Relaxed point defects in In2ThSe3 (P21/m)

Each is one defect in a periodic cell, named by the atoms that it adds and removes. Nearby atoms may have rearranged, and its site needn't be the most stable one. Unless it was free, the lattice is the bulk crystal's, which may come from another functional.

One Se vacancy (In16Se23Th8, charge +2), loosely relaxed in r2SCAN+rVV10:
47
Lattice="8.2495 -8.5308 -0.0385 -8.2495 -8.5308 0.0385 -7.5279 0 -10.7992" pbc="T T T"
Se -10.016 -3.202 -10.664
Se -9.983 -11.709 -10.634
Se -9.939 -7.454 -10.641
Se -1.644 -7.435 -10.537
In -7.294 -3.249 -9.054
In -7.261 -11.672 -8.985
In -7.143 -15.972 -8.924
Th -11.142 -9.564 -8.925
Th -2.885 -9.616 -8.889
In -7.257 -7.448 -8.905
Th -11.159 -5.346 -8.942
Th -2.922 -5.296 -8.873
Se -0.439 -9.647 -7.471
Se -4.153 -11.791 -7.407
Se -8.753 -9.562 -7.398
Se -12.322 -7.455 -7.368
Se -8.77 -5.3 -7.418
Se -0.49 -5.247 -7.438
Se -4.137 -3.112 -7.368
Se -3.819 -7.47 -7.195
In -1.625 -11.766 -5.478
In 2.366 -9.688 -5.482
In -1.345 -7.463 -5.514
In -9.847 -7.432 -5.469
In -1.596 -3.116 -5.452
In -5.872 -13.812 -5.436
In -5.901 -9.626 -5.325
In -5.916 -5.372 -5.334
Se 1.154 -11.746 -3.461
Se 4.687 -9.61 -3.469
Se -3.533 -13.863 -3.422
Se -7.071 -11.772 -3.388
Se -3.415 -9.659 -3.355
Se -6.974 -7.503 -3.423
Se -3.43 -5.278 -3.367
In -0.213 -13.936 -1.904
Th 3.509 -11.721 -1.877
Th -4.606 -7.469 -1.867
Th -4.707 -11.759 -1.823
In -0.698 -9.757 -1.809
In -8.439 -9.569 -1.846
In -0.669 -5.18 -1.78
Th 3.924 -7.474 -1.747
Se 2.428 -13.907 -0.199
Se 2.515 -9.498 -0.195
Se 2.522 -5.453 -0.201
Se -5.802 -9.575 -0.148

One Se vacancy (In16Se23Th8, charge -2, atomic moments summing to 1 μB), loosely relaxed in r2SCAN+rVV10:
47
Lattice="8.2495 -8.5308 -0.0385 -8.2495 -8.5308 0.0385 -7.5279 0 -10.7992" pbc="T T T"
Se -9.914 -11.691 -10.701
Se -1.787 -7.503 -10.728
Se -9.996 -7.354 -10.641
Se -10.089 -3.142 -10.532
In -7.219 -11.646 -9.159
In -7.275 -16.025 -9.085
In -7.23 -7.311 -9.092
Th -11.086 -9.555 -8.997
Th -2.794 -5.309 -9.039
Th -2.995 -9.515 -8.948
Th -11.224 -5.3 -8.872
In -7.269 -3.166 -8.895
Se -0.327 -5.29 -7.572
Se -8.645 -9.527 -7.538
Se -0.58 -9.469 -7.464
Se -4.211 -7.32 -7.548
Se -3.859 -3.18 -7.459
Se -4.106 -11.673 -7.363
Se -12.333 -7.513 -7.392
Se -8.798 -5.285 -7.382
In -1.407 -7.279 -5.556
In -1.445 -3.176 -5.61
In -1.632 -11.635 -5.524
In -9.886 -7.501 -5.506
In -5.874 -9.518 -5.354
In -5.941 -5.154 -5.27
In 2.138 -9.723 -5.204
In 0.92 -7.302 -3.675
Se -6.867 -11.654 -3.501
Se 4.715 -9.627 -3.488
Se -3.389 -9.503 -3.486
Se -7.007 -7.419 -3.372
Se -3.477 -5.243 -3.444
Se -3.133 -13.903 -3.307
Se 1.089 -11.808 -3.205
Th -4.494 -11.726 -1.998
Th 3.601 -7.412 -1.995
Th 3.603 -11.705 -1.865
In -8.337 -9.738 -1.862
In -0.14 -9.479 -1.869
Th -4.581 -7.405 -1.904
In 0.004 -5.097 -1.804
In -0.355 -13.982 -1.712
Se -5.691 -9.626 -0.261
Se 2.482 -13.879 -0.186
Se 2.447 -9.519 -0.228
Se 2.567 -5.23 -0.249

One Se vacancy (In16Se23Th8, charge -1, atomic moments summing to 0.4 μB), relaxed in r2SCAN+rVV10:
47
Lattice="8.2495 -8.5308 -0.0385 -8.2495 -8.5308 0.0385 -7.5279 0 -10.7992" pbc="T T T"
Se -1.857 -7.491 -10.778
Se -9.931 -11.65 -10.698
Se -9.999 -7.346 -10.579
Se -10.107 -3.16 -10.519
In -7.139 -16 -9.28
In -7.2 -11.528 -9.165
Th -2.747 -5.278 -9.065
Th -11.157 -9.563 -8.97
Th -2.943 -9.514 -8.954
In -7.207 -3.357 -9.012
Th -3.034 -13.809 -8.871
In -7.43 -7.351 -8.927
Se -0.428 -9.507 -7.611
Se -0.245 -5.286 -7.641
Se -8.748 -9.546 -7.452
Se -3.893 -3.225 -7.459
Se -4.115 -11.611 -7.351
Se -12.449 -7.51 -7.414
Se -8.879 -5.286 -7.32
Se -3.661 -7.304 -7.165
In -1.115 -7.362 -5.93
In -1.483 -3.224 -5.562
In -1.613 -11.589 -5.515
In -10.001 -7.492 -5.43
In -5.836 -9.465 -5.348
In 2.152 -9.793 -5.21
In -5.971 -5.164 -5.241
In 0.799 -7.35 -3.717
Se -6.843 -11.633 -3.557
Se 4.655 -9.607 -3.499
Se -3.351 -9.486 -3.447
Se -7.012 -7.412 -3.356
Se -3.514 -5.229 -3.439
Se -3.161 -13.902 -3.3
Se 1.063 -11.819 -3.181
Th -4.501 -11.705 -2.001
Th 3.518 -7.39 -2.014
Th 3.588 -11.691 -1.85
In -8.357 -9.741 -1.91
Th -4.581 -7.4 -1.896
In -0.191 -9.536 -1.808
In -0.013 -5.028 -1.842
In -0.378 -13.997 -1.705
Se -5.732 -9.622 -0.258
Se 2.467 -13.873 -0.184
Se 2.453 -9.487 -0.207
Se 2.547 -5.228 -0.244

One Se vacancy (In16Se23Th8, charge -3, atomic moments summing to 0.4 μB), relaxed in r2SCAN+rVV10:
47
Lattice="8.2495 -8.5308 -0.0385 -8.2495 -8.5308 0.0385 -7.5279 0 -10.7992" pbc="T T T"
Se -1.831 -7.571 -10.701
Se -9.914 -11.775 -10.621
Se -10.068 -7.397 -10.606
Se -10.146 -3.165 -10.51
In -7.167 -11.475 -9.354
In 0.979 -7.7 -9.229
In -7.163 -7.248 -9.229
Th -11.077 -9.64 -8.969
Th -3.121 -9.56 -8.954
Th -11.26 -5.343 -8.852
Th -2.649 -5.463 -8.799
In -7.321 -3.045 -8.659
Se -8.133 -13.782 -7.908
Se -4.535 -7.422 -7.695
Se -8.618 -9.538 -7.543
Se -0.795 -9.326 -7.378
Se -12.337 -7.578 -7.384
Se -8.818 -5.304 -7.375
Se -3.756 -3.248 -7.36
Se -4.14 -11.731 -7.326
In -1.333 -6.668 -5.771
In -1.203 -3.354 -5.757
In -1.669 -11.595 -5.517
In -9.883 -7.551 -5.509
In -5.922 -9.562 -5.315
In -5.963 -5.094 -5.258
In 2.059 -9.695 -5.175
In 0.892 -7.155 -3.846
Se 4.672 -9.65 -3.514
Se -3.435 -9.52 -3.507
Se -7.026 -7.434 -3.356
Se -3.508 -5.239 -3.394
Se -3.103 -13.894 -3.31
Se -6.883 -11.672 -3.35
Se 1.035 -11.813 -3.156
In -0.105 -9.327 -1.986
Th 3.585 -7.395 -2.044
Th -4.451 -11.742 -1.936
Th 3.563 -11.707 -1.854
Th -4.592 -7.429 -1.899
In -8.316 -9.726 -1.766
In -0.388 -14.01 -1.66
In 0.104 -5.191 -1.616
Se 2.394 -9.46 -0.319
Se 2.455 -13.906 -0.174
Se -5.66 -9.656 -0.236
Se 2.72 -5.262 -0.168

One Th vacancy (In16Se24Th7, charge -4), loosely relaxed in r2SCAN+rVV10:
47
Lattice="8.2495 -8.5308 -0.0385 -8.2495 -8.5308 0.0385 -7.5279 0 -10.7992" pbc="T T T"
Se -1.787 -7.468 -10.726
Se -9.937 -11.73 -10.649
Se -10.01 -7.45 -10.623
Se -9.935 -3.181 -10.638
In 0.727 -7.468 -9.163
Th -2.929 -9.54 -9.055
Th -2.926 -5.381 -9.067
In -7.118 -7.444 -9.044
In -7.111 -11.79 -8.933
Th -11.07 -9.614 -8.908
Th -11.083 -5.297 -8.904
In -7.131 -3.1 -8.93
Se -4.261 -7.456 -7.561
Se -0.543 -9.501 -7.484
Se -0.534 -5.406 -7.511
Se -4.03 -11.701 -7.416
Se -8.687 -9.606 -7.386
Se -12.202 -7.461 -7.366
Se -8.698 -5.275 -7.382
Se -4.03 -3.213 -7.435
In -1.723 -11.624 -5.364
In -9.866 -7.425 -5.428
In -1.507 -7.425 -5.406
In -1.706 -3.288 -5.401
In -5.782 -13.934 -5.192
In -5.966 -9.595 -5.216
In 2.452 -9.557 -5.241
In -5.917 -5.384 -5.213
Se 1.019 -7.486 -3.666
Se -3.235 -13.601 -3.511
Se -3.2 -1.356 -3.507
Se -7.041 -11.774 -3.372
Se 1.23 -11.733 -3.422
Se -3.549 -9.555 -3.364
Se -7.11 -7.482 -3.294
Se -3.521 -5.384 -3.341
In -0.579 -13.816 -1.85
Th 3.622 -11.656 -1.874
In -0.102 -9.491 -1.902
In -0.097 -5.47 -1.874
Th -4.634 -11.813 -1.839
Th -4.713 -7.473 -1.776
In -0.608 -1.115 -1.83
Se 2.508 -13.844 -0.127
Se 2.346 -9.794 -0.074
Se -5.731 -9.635 -0.086
Se 2.347 -5.136 -0.069

One In vacancy (In15Se24Th8, charge -1), loosely relaxed in r2SCAN+rVV10:
47
Lattice="8.2495 -8.5308 -0.0385 -8.2495 -8.5308 0.0385 -7.5279 0 -10.7992" pbc="T T T"
Se -1.742 -7.442 -10.687
Se -9.992 -11.698 -10.615
Se -10.002 -7.452 -10.616
Se -9.99 -3.201 -10.625
Th -2.841 -9.573 -8.955
In -7.294 -7.444 -8.986
In -7.311 -11.767 -8.929
Th -11.17 -9.574 -8.903
Th -11.164 -5.324 -8.906
Th -2.845 -5.328 -8.95
In -7.305 -3.123 -8.928
Se -4.059 -11.706 -7.412
Se -8.75 -9.552 -7.426
Se -0.518 -9.618 -7.385
Se -4.054 -7.453 -7.42
Se -8.75 -5.32 -7.42
Se -0.524 -5.248 -7.373
Se -4.067 -3.199 -7.417
Se -12.264 -7.45 -7.324
In -1.584 -7.44 -5.567
In -1.623 -11.701 -5.533
In -9.855 -7.43 -5.477
In -1.628 -3.167 -5.526
In 2.312 -9.603 -5.381
In -5.92 -13.913 -5.341
In -5.888 -9.627 -5.311
In -5.89 -5.358 -5.307
Se -3.479 -13.876 -3.392
Se -7.018 -11.767 -3.393
Se 1.229 -11.754 -3.42
Se -3.466 -9.604 -3.407
Se 4.752 -9.592 -3.447
Se -7.017 -7.492 -3.378
Se 1.201 -7.492 -3.414
Se -3.47 -5.347 -3.409
Th -4.638 -11.736 -1.853
Th 3.618 -11.742 -1.899
Th 3.61 -7.474 -1.883
In -0.248 -1.09 -1.86
In -0.24 -13.881 -1.837
In -0.22 -9.619 -1.848
Th -4.634 -7.481 -1.849
In -0.217 -5.344 -1.85
Se 2.456 -13.877 -0.187
Se 2.474 -9.62 -0.181
Se 2.472 -5.329 -0.176
Se -5.801 -9.606 -0.142

One interstitial Se atom (In16Se25Th8, charge -2), relaxed in r2SCAN+rVV10:
49
Lattice="8.2495 -8.5308 -0.0385 -8.2495 -8.5308 0.0385 -7.5279 0 -10.7992" pbc="T T T"
Se -4.999 -9.609 -10.808
Se -1.92 -7.062 -10.73
Se -10.135 -3.531 -10.681
Se -9.856 -11.814 -10.613
Se -9.921 -7.334 -10.61
Se -8.015 -0.928 -10.506
Th -2.406 -9.563 -9.166
Th -10.942 -9.587 -8.989
In -7.201 -11.832 -8.915
In -7.281 -7.214 -8.871
Th -3.017 -5.232 -8.861
In -7.188 -3.163 -8.888
Th -11.296 -5.355 -8.793
In 1.103 -7.474 -8.662
Se -3.956 -11.543 -7.492
Se -8.521 -9.555 -7.476
Se -3.883 -7.574 -7.512
Se -4.026 -2.991 -7.36
Se -12.191 -7.664 -7.309
Se -0.641 -5.131 -7.278
Se -8.976 -5.414 -7.176
Se -0.492 -9.592 -7.033
In -5.612 -9.539 -5.498
In -1.572 -2.986 -5.505
In -1.734 -11.752 -5.432
In -9.871 -7.641 -5.42
In -1.68 -7.341 -5.438
In -5.858 -14.094 -5.346
In 2.228 -9.623 -5.273
In -6.028 -5.331 -5.234
Se -6.618 -11.812 -3.702
Se -3.438 -14.101 -3.428
Se 1.051 -11.771 -3.351
Se -3.25 -9.512 -3.404
Se -6.959 -7.551 -3.392
Se -3.593 -5.247 -3.42
Se 4.518 -9.593 -3.304
Se 1.038 -7.437 -3.321
In -0.572 -1.422 -2.554
Th -4.384 -11.771 -1.974
In -0.2 -4.997 -2.023
Th -4.583 -7.466 -1.856
In -0.344 -14.121 -1.823
Th 3.432 -11.77 -1.791
Th 3.43 -7.446 -1.767
In -0.294 -9.58 -1.675
Se 2.357 -14.016 -0.152
Se -5.453 -9.702 -0.24
Se 2.394 -5.113 -0.246

One interstitial Se atom (In16Se25Th8, charge -1, atomic moments summing to 0.7 μB), loosely relaxed in r2SCAN+rVV10:
49
Lattice="8.2495 -8.5308 -0.0385 -8.2495 -8.5308 0.0385 -7.5279 0 -10.7992" pbc="T T T"
Se -1.845 -7.092 -10.753
Se -10.177 -3.585 -10.715
Se -9.879 -11.774 -10.584
Se -9.925 -7.369 -10.551
Se -8.026 -1.12 -10.595
Th -2.446 -9.603 -9.221
In -7.156 -15.977 -8.862
In -7.205 -11.792 -8.871
Th -10.965 -9.588 -8.904
Th -2.964 -5.269 -8.863
In -7.26 -7.274 -8.826
Th -11.325 -5.355 -8.801
In -7.141 -3.289 -8.843
Se -3.956 -11.528 -7.51
Se -3.878 -7.612 -7.528
Se -8.56 -9.557 -7.375
Se -0.614 -5.175 -7.257
Se -4.031 -3.057 -7.336
Se -0.399 -9.569 -7.211
Se -12.25 -7.626 -7.249
Se -8.98 -5.397 -7.196
In -1.7 -11.668 -5.489
In -5.653 -9.58 -5.454
In -1.645 -7.431 -5.507
In -1.615 -3.056 -5.46
In -9.881 -7.571 -5.403
In -5.942 -13.917 -5.299
In 2.314 -9.618 -5.325
In -5.998 -5.346 -5.281
Se -3.571 -5.269 -3.452
Se -3.493 -13.933 -3.428
Se 1.078 -11.779 -3.43
Se -6.882 -11.703 -3.428
Se -3.306 -9.586 -3.367
Se -6.934 -7.551 -3.379
Se 1.131 -7.432 -3.404
Se 4.653 -9.616 -3.302
In -8.72 -9.677 -2.499
In -0.343 -14.015 -1.872
In -0.263 -5.197 -1.862
Th 3.433 -11.784 -1.832
Th -4.488 -11.736 -1.843
In -0.29 -9.576 -1.779
Th -4.526 -7.463 -1.837
Th 3.498 -7.435 -1.825
Se 2.348 -14.007 -0.192
Se -5.475 -9.613 -0.152
Se 2.402 -5.205 -0.184
Se 2.521 -9.588 -0.082

One interstitial Th atom (In16Se24Th9, charge +4), loosely relaxed in r2SCAN+rVV10:
49
Lattice="8.2495 -8.5308 -0.0385 -8.2495 -8.5308 0.0385 -7.5279 0 -10.7992" pbc="T T T"
Se -10.041 -11.725 -10.685
Se -1.783 -7.49 -10.604
Se -10.043 -7.393 -10.555
Se -10.11 -3.194 -10.533
In -7.059 -11.758 -9.826
In 0.997 -7.664 -9.041
In -7.239 -7.216 -9.021
Th -2.941 -5.311 -8.981
Th -11.175 -9.6 -8.949
Th -2.975 -9.556 -8.903
Th -11.248 -5.346 -8.851
In -7.413 -3.194 -8.943
Se -8.638 -9.516 -7.58
Se -0.448 -5.386 -7.553
Se -4.456 -11.688 -7.481
Se -0.602 -9.605 -7.373
Se -4.054 -3.188 -7.367
Se -12.332 -7.54 -7.282
Se -4.098 -7.386 -7.322
Se -8.87 -5.282 -7.332
Th -7.229 -11.719 -6.391
In -1.57 -7.425 -5.459
In -1.596 -11.71 -5.375
In 2.221 -9.756 -5.419
In -9.803 -7.483 -5.436
In -6.032 -5.205 -5.368
In -5.666 -14.374 -5.189
In -5.615 -9.108 -5.197
In -2.155 -3.198 -5.165
Se -3.436 -13.966 -3.464
Se -6.997 -11.767 -3.508
Se -3.495 -5.255 -3.464
Se -3.411 -9.505 -3.435
Se 1.252 -7.528 -3.435
Se -6.984 -7.447 -3.392
Se -3.492 -1.158 -3.447
Se 1.094 -11.745 -3.316
In -0.341 -13.944 -1.902
Th -4.583 -11.749 -1.935
Th 3.55 -11.742 -1.853
In -0.364 -9.545 -1.9
Th 3.643 -7.512 -1.877
In -0.283 -5.382 -1.853
In -0.285 -1.052 -1.863
Th -4.602 -7.426 -1.829
Se 2.502 -5.315 -0.271
Se 2.361 -13.887 -0.159
Se -5.746 -9.636 -0.233
Se 2.385 -9.595 -0.161

One interstitial Th atom (In16Se24Th9, charge +3, atomic moments summing to 0.5 μB), relaxed in r2SCAN+rVV10:
49
Lattice="8.2495 -8.5308 -0.0385 -8.2495 -8.5308 0.0385 -7.5279 0 -10.7992" pbc="T T T"
Se -10.155 -11.739 -10.687
Se -1.736 -7.469 -10.619
Se -10.038 -7.387 -10.559
Se -10.095 -3.209 -10.524
In -7.163 -11.671 -9.97
Th -11.204 -9.59 -8.965
In 1.003 -7.579 -9.004
In -7.267 -7.255 -8.998
Th -2.979 -5.332 -8.99
Th -2.914 -9.551 -8.894
In -7.399 -3.209 -8.93
Th -11.25 -5.343 -8.828
Se -8.686 -9.537 -7.565
Se -0.532 -5.372 -7.494
Se -0.546 -9.594 -7.356
Se -4.09 -3.191 -7.379
Se -4.238 -11.673 -7.314
Se -12.326 -7.544 -7.271
Se -4.082 -7.416 -7.315
Se -8.868 -5.289 -7.309
Th -7.113 -11.737 -6.573
In -1.599 -11.696 -5.362
In 2.271 -9.74 -5.409
In -9.803 -7.499 -5.44
In -1.576 -7.438 -5.432
In -5.995 -5.232 -5.354
In -5.718 -14.376 -5.195
In -5.689 -9.123 -5.181
In -2.108 -3.198 -5.248
Se -7.025 -11.778 -3.608
Se -3.475 -13.934 -3.502
Se -3.473 -9.515 -3.451
Se 1.151 -11.738 -3.391
Se 1.278 -7.55 -3.441
Se -7.009 -7.442 -3.374
Se -3.518 -5.239 -3.434
Se -3.487 -1.181 -3.42
Th -4.674 -11.745 -1.955
Th 3.682 -7.515 -1.889
In -0.29 -5.418 -1.911
In -0.304 -1.069 -1.903
In -0.305 -13.812 -1.84
Th 3.52 -11.735 -1.805
In -0.286 -9.687 -1.788
Th -4.612 -7.42 -1.825
Se 2.458 -5.346 -0.295
Se -5.8 -9.617 -0.233
Se 2.389 -13.923 -0.127
Se 2.468 -9.515 -0.122

One interstitial In atom (In17Se24Th8, charge +3), loosely relaxed in r2SCAN+rVV10:
49
Lattice="8.2495 -8.5308 -0.0385 -8.2495 -8.5308 0.0385 -7.5279 0 -10.7992" pbc="T T T"
Se -9.832 -11.849 -10.785
Se -9.864 -7.296 -10.759
Se -1.724 -7.563 -10.617
Se -10.007 -3.096 -10.557
In -7.055 -11.839 -9.079
Th -10.676 -9.581 -9.134
In -7.071 -7.289 -9.067
Th -11.16 -5.353 -8.97
Th -2.857 -5.295 -9.046
Th -3.19 -9.578 -8.894
In 0.451 -7.64 -8.688
In -7.853 -3.031 -8.623
In -5.826 -1.102 -7.776
Se -8.409 -9.553 -7.469
Se -4.19 -7.29 -7.459
Se -0.44 -5.393 -7.481
Se -3.778 -3.026 -7.496
Se -4.195 -11.851 -7.441
Se -12.071 -7.648 -7.434
Se -8.75 -5.246 -7.39
Se -0.993 -9.562 -7.115
In -9.707 -7.581 -5.475
In -1.405 -3.043 -5.513
In -5.899 -13.893 -5.368
In -1.853 -7.249 -5.374
In -5.881 -5.329 -5.358
In -1.855 -11.866 -5.339
In -5.833 -9.626 -5.336
In 2.252 -9.624 -4.936
Se -3.531 -1.096 -3.551
Se 1.192 -11.673 -3.483
Se 1.203 -7.546 -3.509
Se -3.461 -13.94 -3.441
Se -6.987 -11.759 -3.413
Se -3.354 -9.596 -3.394
Se -6.963 -7.503 -3.439
Se -3.437 -5.264 -3.407
In -0.328 -13.969 -1.948
Th -4.579 -11.753 -1.902
Th 3.598 -11.729 -1.908
In -0.398 -9.594 -1.852
Th -4.585 -7.456 -1.891
Th 3.616 -7.492 -1.934
In -0.291 -5.277 -1.889
In -8.29 -9.606 -1.726
Se 2.373 -9.6 -0.261
Se 2.446 -13.878 -0.222
Se 2.504 -5.351 -0.241
Se -5.601 -9.616 -0.12

One interstitial In atom (In17Se24Th8, charge +1), loosely relaxed in r2SCAN+rVV10:
49
Lattice="8.2495 -8.5308 -0.0385 -8.2495 -8.5308 0.0385 -7.5279 0 -10.7992" pbc="T T T"
Se -9.916 -11.679 -10.693
Se -1.688 -7.489 -10.737
Se -10.158 -7.444 -10.746
Se -10.098 -3.194 -10.656
In -7.097 -11.686 -9.153
In -7.438 -7.338 -9.24
In -7.423 -3.172 -9.074
In -7.221 -16.07 -8.982
Th -11.158 -9.594 -9.029
Th -2.956 -9.574 -9.024
Th -11.289 -5.313 -9.004
Th -2.791 -5.307 -9.044
Se -8.663 -9.507 -7.584
Se -8.84 -5.325 -7.573
Se -4.177 -11.702 -7.474
Se -0.575 -9.579 -7.48
Se -12.359 -7.508 -7.484
Se -4.059 -7.38 -7.527
Se -0.379 -5.249 -7.529
Se -3.97 -3.198 -7.419
In -1.482 -3.051 -6.047
In -1.66 -11.728 -5.602
In -5.829 -9.493 -5.464
In -9.906 -7.444 -5.538
In -1.66 -7.404 -5.543
In -6.092 -5.33 -5.491
In -5.848 -13.981 -5.377
In 2.22 -9.531 -5.381
Se -6.712 -11.71 -3.656
Se -3.752 -5.414 -3.663
Se 4.696 -9.598 -3.597
Se -3.361 -13.947 -3.501
Se 1.152 -11.701 -3.519
Se -3.389 -9.493 -3.517
Se -7.185 -7.486 -3.445
Se 1.142 -7.398 -3.318
In -1.29 -3.588 -3.173
Th -4.44 -11.717 -2.013
Th 3.573 -11.747 -2.024
Th -4.761 -7.476 -1.972
Th 3.649 -7.483 -1.957
In -0.362 -13.825 -1.923
In -0.278 -9.621 -1.879
In -8.371 -9.534 -1.861
In -0.103 -5.699 -1.302
Se 2.364 -13.856 -0.305
Se -5.789 -9.681 -0.281
Se 2.448 -9.614 -0.291
Se 2.65 -5.258 -0.292

One interstitial In atom (In17Se24Th8, charge +2, atomic moments summing to 0.6 μB), loosely relaxed in r2SCAN+rVV10:
49
Lattice="8.2495 -8.5308 -0.0385 -8.2495 -8.5308 0.0385 -7.5279 0 -10.7992" pbc="T T T"
Se -9.875 -11.808 -10.716
Se -1.811 -7.526 -10.657
Se -9.882 -7.348 -10.704
Se -10.052 -3.122 -10.596
In -7.114 -11.814 -9.054
Th -10.842 -9.583 -9.05
In -7.114 -7.34 -9.055
In 0.643 -7.491 -9.035
Th -2.893 -5.303 -9.008
Th -3.128 -9.579 -8.912
Th -11.148 -5.341 -8.939
In -7.671 -3.118 -8.9
In -5.881 -1.052 -7.631
Se -8.492 -9.571 -7.482
Se -0.455 -5.377 -7.514
Se -4.178 -11.814 -7.426
Se -4.187 -7.341 -7.437
Se -8.722 -5.247 -7.432
Se -3.812 -3.091 -7.398
Se -0.847 -9.546 -7.291
Se -12.059 -7.559 -7.332
In -9.676 -7.518 -5.484
In -1.76 -7.32 -5.464
In -1.412 -3.117 -5.542
In -5.882 -13.924 -5.355
In -1.759 -11.781 -5.436
In -5.836 -9.617 -5.348
In -5.879 -5.324 -5.342
In 2.202 -9.639 -4.818
Se 4.677 -9.621 -3.527
Se -3.446 -13.955 -3.436
Se -6.945 -11.767 -3.434
Se 1.13 -11.723 -3.404
Se -3.348 -9.599 -3.424
Se -6.952 -7.499 -3.406
Se 1.131 -7.521 -3.427
Se -3.441 -5.261 -3.408
Th -4.547 -11.762 -1.917
Th 3.565 -11.75 -1.884
Th -4.552 -7.46 -1.898
Th 3.571 -7.47 -1.906
In -0.307 -5.214 -1.879
In -0.299 -14.026 -1.838
In -8.284 -9.626 -1.773
In -0.425 -9.604 -1.773
Se 2.465 -13.917 -0.199
Se -5.605 -9.623 -0.195
Se 2.366 -9.605 -0.234
Se 2.47 -5.307 -0.23

Se in place of one Th atom (In16Se25Th7, charge -2), loosely relaxed in r2SCAN+rVV10:
48
Lattice="8.2495 -8.5308 -0.0385 -8.2495 -8.5308 0.0385 -7.5279 0 -10.7992" pbc="T T T"
Se -9.942 -11.743 -10.577
Se -9.951 -7.397 -10.606
Se -1.867 -7.447 -10.593
Se -10.019 -3.063 -10.637
Se -5.39 -9.888 -10.531
In 0.666 -7.278 -9.077
Th -2.974 -5.339 -8.969
In -7.228 -3.122 -9.045
In -6.827 -11.882 -8.872
Th -11.079 -9.554 -8.937
Th -2.97 -9.522 -8.926
In -7.175 -7.423 -8.894
Th -11.09 -5.248 -8.921
Se -0.499 -9.406 -7.454
Se -4.126 -3.124 -7.469
Se -8.726 -9.617 -7.354
Se -12.242 -7.424 -7.392
Se -8.715 -5.208 -7.39
Se -4.025 -11.728 -7.31
Se -4.056 -7.413 -7.237
Se -0.656 -5.301 -7.224
In -1.729 -3.155 -5.669
In 2.182 -9.863 -5.567
In -9.865 -7.385 -5.454
In -1.545 -7.449 -5.432
In -1.681 -11.62 -5.266
In -5.542 -13.918 -5.204
In -5.899 -9.58 -5.233
In -5.954 -5.306 -5.167
Se -3.3 -1.438 -3.979
Se -3.148 -13.548 -3.461
Se -6.988 -11.825 -3.406
Se -3.504 -9.529 -3.354
Se 1.381 -7.754 -3.45
Se 1.099 -11.737 -3.319
Se -7.049 -7.471 -3.316
Se -3.571 -5.197 -3.346
Se 3.569 -8.416 -2.593
Th 3.522 -11.444 -1.858
In 0.048 -5.48 -1.889
In -0.546 -13.883 -1.753
Th -4.594 -11.773 -1.814
In -8.412 -9.642 -1.781
Th -4.632 -7.369 -1.825
In -0.305 -9.594 -1.732
Se 2.541 -13.764 -0.186
Se -5.752 -9.545 -0.13
Se 2.357 -5.146 -0.076

Se in place of one Th atom (In16Se25Th7, charge -4), loosely relaxed in r2SCAN+rVV10:
48
Lattice="8.2495 -8.5308 -0.0385 -8.2495 -8.5308 0.0385 -7.5279 0 -10.7992" pbc="T T T"
Se -9.972 -11.789 -10.768
Se -5.414 -10.014 -10.725
Se -9.985 -7.45 -10.723
Se -5.439 -4.919 -10.748
Se -9.952 -3.118 -10.717
Se -0.859 -7.475 -10.519
Th -2.896 -9.445 -9.167
Th -2.903 -5.454 -9.2
In -7.084 -7.457 -9.11
Th -11.034 -9.627 -9.03
Th -11.042 -5.291 -9.013
In -6.948 -3.024 -8.888
In -6.866 -11.892 -8.808
In 0.941 -7.461 -8.335
Se -4.238 -7.444 -7.575
Se -3.999 -3.236 -7.57
Se -3.951 -11.665 -7.519
Se -8.688 -9.611 -7.463
Se -12.15 -7.468 -7.471
Se -8.68 -5.29 -7.466
Se -0.715 -9.503 -7.286
Se -0.72 -5.418 -7.322
In -9.851 -7.447 -5.555
In -1.773 -11.726 -5.405
In -1.697 -7.431 -5.358
In -1.765 -3.196 -5.447
In -5.923 -9.611 -5.306
In -5.885 -5.339 -5.287
In -5.853 -13.969 -5.247
In 2.459 -9.514 -5.248
Se 1.071 -7.484 -3.637
Se -3.469 -13.684 -3.536
Se -7.097 -11.814 -3.527
Se 1.223 -11.664 -3.531
Se -3.359 -1.291 -3.496
Se -3.603 -9.602 -3.363
Se -7.095 -7.486 -3.425
Se -3.581 -5.333 -3.345
In -0.683 -13.787 -2.114
In -0.169 -9.482 -1.963
In -0.187 -5.472 -1.967
In -0.617 -1.18 -2.004
Th -4.77 -11.828 -1.874
Th 3.527 -11.649 -1.878
Th -4.762 -7.468 -1.805
Se 4.354 -7.449 -0.539
Se 2.427 -13.879 -0.13
Se -5.815 -9.595 -0.102

Se in place of one Th atom (In16Se25Th7, charge -3, atomic moments summing to 0.6 μB), loosely relaxed in r2SCAN+rVV10:
48
Lattice="8.2495 -8.5308 -0.0385 -8.2495 -8.5308 0.0385 -7.5279 0 -10.7992" pbc="T T T"
Se -5.396 -9.874 -10.697
Se -2.05 -7.449 -10.676
Se -5.282 -4.957 -10.71
Se -9.9 -7.394 -10.61
Se -10.019 -3.01 -10.582
Se -9.923 -11.768 -10.527
In 0.542 -7.481 -9.31
In -7.031 -7.332 -9.095
In -6.849 -11.858 -8.965
Th -3.123 -9.493 -8.959
Th -3.002 -5.337 -8.971
Th -10.996 -9.542 -8.877
Th -11.04 -5.248 -8.933
In -7.079 -2.955 -8.84
Se -8.583 -9.599 -7.386
Se -0.721 -9.326 -7.399
Se -4.353 -7.366 -7.413
Se -0.547 -5.489 -7.387
Se -8.625 -5.16 -7.448
Se -4.095 -11.755 -7.346
Se -12.157 -7.401 -7.348
Se -3.892 -3.123 -7.306
In -1.566 -7.359 -5.614
In -1.409 -3.235 -5.638
In -9.734 -7.362 -5.481
In 1.999 -9.736 -5.322
In -1.726 -11.682 -5.247
In -5.909 -9.612 -5.153
In -5.946 -5.319 -5.151
In -5.579 -14.101 -5.05
Se 0.497 -7.55 -3.791
Se -2.634 -1.517 -3.608
Se -3.485 -5.249 -3.365
Se -3.129 -13.594 -3.348
Se -6.94 -11.796 -3.325
Se 1.095 -11.839 -3.258
Se -3.451 -9.542 -3.331
Se -7.031 -7.501 -3.239
Se 3.597 -8.74 -3.108
Th 3.612 -11.451 -1.921
In -0.257 -5.323 -1.888
In -0.389 -9.601 -1.832
Th -4.588 -7.38 -1.773
In -0.499 -13.93 -1.679
Th -4.575 -11.77 -1.748
In -0.301 -1.035 -1.614
Se 2.596 -13.747 -0.176
Se -5.615 -9.542 -0.067
